Relaxed structures: LaGa0.25Sc0.75O3/BiLuO3 on PrScO3(001)

Each layer is strained to the substrate's lattice, and an alloy is one ordered cell. In a superlattice, the layers' middles were held while the interfaces relaxed.

Bulk LaGa0.25Sc0.75O3, strained in its (001) plane, started from a⁻a⁻c⁻ tilts (LaGa0.25Sc0.75O3), relaxed in r2SCAN:
{"group": "P-1", "cell": {"a": 5.708, "b": 5.708, "c": 7.993, "alpha": 90.1, "beta": 90.15, "gamma": 90.0}, "sites": [["Ga", "1a", 0, 0, 0], ["La", "2i", 0.0361, 0.5092, 0.7537], ["La", "2i", 0.4604, 0.0071, 0.2456], ["O", "2i", 0.0242, 0.9095, 0.2424], ["O", "2i", 0.2014, 0.2969, 0.4497], ["O", "2i", 0.2094, 0.278, 0.0478], ["O", "2i", 0.2806, 0.7907, 0.9534], ["O", "2i", 0.2978, 0.7975, 0.5484], ["O", "2i", 0.4725, 0.4074, 0.7509], ["Sc", "1b", 0, 0, 0.5], ["Sc", "1e", 0.5, 0.5, 0], ["Sc", "1h", 0.5, 0.5, 0.5]]}

A superlattice of the two layers (11 Bi, 3 Ga, 13 La, 11 Lu, 72 O and 10 Sc atoms), relaxed in r2SCAN:
120
Lattice="5.708 0 0 0 5.708 0 0.0428 -0.0673 49.4746" pbc="T T T"
Lu 0.013 0.019 0.112
Sc 2.809 2.863 0.078
O 3.809 1.05 0.51
O 4.642 3.85 0.52
Bi 5.635 2.668 2.129
Bi 2.908 5.506 2.124
O 0.75 0.206 2.213
O 2.108 3.064 2.152
O 3.856 1.033 3.698
O 4.703 3.887 3.694
Lu 5.694 0.006 4.305
Lu 2.852 2.856 4.278
O 1.003 1.828 4.854
O 1.843 4.675 4.857
Bi 2.775 0.215 6.415
O 3.609 2.651 6.412
Bi 0.071 3.068 6.418
O 4.945 5.505 6.423
O 1.004 1.825 7.978
O 1.85 4.679 7.978
Lu 5.708 0 8.545
Lu 2.854 2.854 8.545
O 3.858 1.029 9.111
O 4.704 3.883 9.111
O 0.752 0.205 10.681
Bi 5.639 2.643 10.681
O 2.102 3.059 10.681
Bi 2.923 5.497 10.681
O 3.858 1.029 12.251
O 4.704 3.883 12.251
Lu 5.708 0 12.817
Lu 2.854 2.854 12.817
O 1.004 1.825 13.384
O 1.85 4.679 13.384
Bi 2.785 0.211 14.953
O 3.606 2.649 14.953
Bi 0.069 3.065 14.953
O 4.956 5.503 14.953
O 1.012 1.821 16.515
O 1.85 4.679 16.521
Lu 5.712 0.005 17.099
Lu 2.856 2.855 17.09
O 3.87 1.041 17.698
O 4.715 3.88 17.659
O 0.761 0.225 19.234
Bi 5.631 2.653 19.23
O 2.089 3.055 19.209
Bi 2.92 5.506 19.27
O 4.719 3.869 20.829
O 3.817 0.98 20.903
Lu 2.833 2.871 21.342
Lu 0.021 0.002 21.398
O 1.803 4.637 21.907
O 1.103 1.759 22.048
O 3.516 2.654 23.468
La 2.787 0.228 23.553
Bi 0.073 3.045 23.58
O 5.151 5.558 23.552
O 1.13 1.659 25.1
O 1.618 4.555 25.162
Ga 5.671 -0.014 25.479
Sc 2.882 2.875 25.481
O 4.083 1.182 25.891
O 4.504 4.112 25.899
O 0.508 0.151 27.421
La 5.676 2.615 27.455
O 2.341 2.977 27.472
La 2.896 5.492 27.482
O 4.018 1.131 29.108
O 4.565 3.99 29.109
Sc 5.713 -0.014 29.491
Sc 2.865 2.836 29.489
O 1.165 1.684 29.876
O 1.708 4.546 29.877
La 2.814 0.185 31.518
O 3.392 2.679 31.497
La 0.051 3.058 31.524
O 5.207 5.548 31.55
O 1.21 1.577 33.117
O 1.603 4.488 33.107
Ga 5.724 -0.026 33.489
Sc 2.87 2.828 33.489
O 4.138 1.168 33.871
O 4.531 4.079 33.861
O 0.536 0.107 35.427
La 5.688 2.597 35.452
O 2.345 2.98 35.48
La 2.926 5.471 35.458
O 4.036 1.114 37.084
O 4.575 3.973 37.099
Sc 5.731 -0.036 37.486
Sc 2.877 2.818 37.486
O 1.179 1.663 37.872
O 1.718 4.521 37.887
La 2.828 0.164 39.513
O 3.409 2.655 39.491
La 0.067 3.039 39.519
O 5.218 5.528 39.544
O 1.224 1.558 41.104
O 1.616 4.467 41.096
Ga 5.737 -0.046 41.472
Sc 2.885 2.808 41.478
O 4.543 4.059 41.841
O 4.15 1.147 41.852
O 0.549 0.086 43.398
La 5.707 2.581 43.423
La 2.939 5.453 43.437
O 2.363 2.96 43.469
O 4.065 1.116 45.049
O 4.579 3.963 45.046
Sc 5.737 -0.055 45.443
Sc 2.908 2.809 45.478
O 1.217 1.627 45.841
O 1.717 4.49 45.856
La 2.831 0.189 47.465
O 3.469 2.625 47.522
La 0.103 3.036 47.45
O 5.172 5.477 47.476
O 1.229 1.65 49.004
O 1.764 4.447 49.029
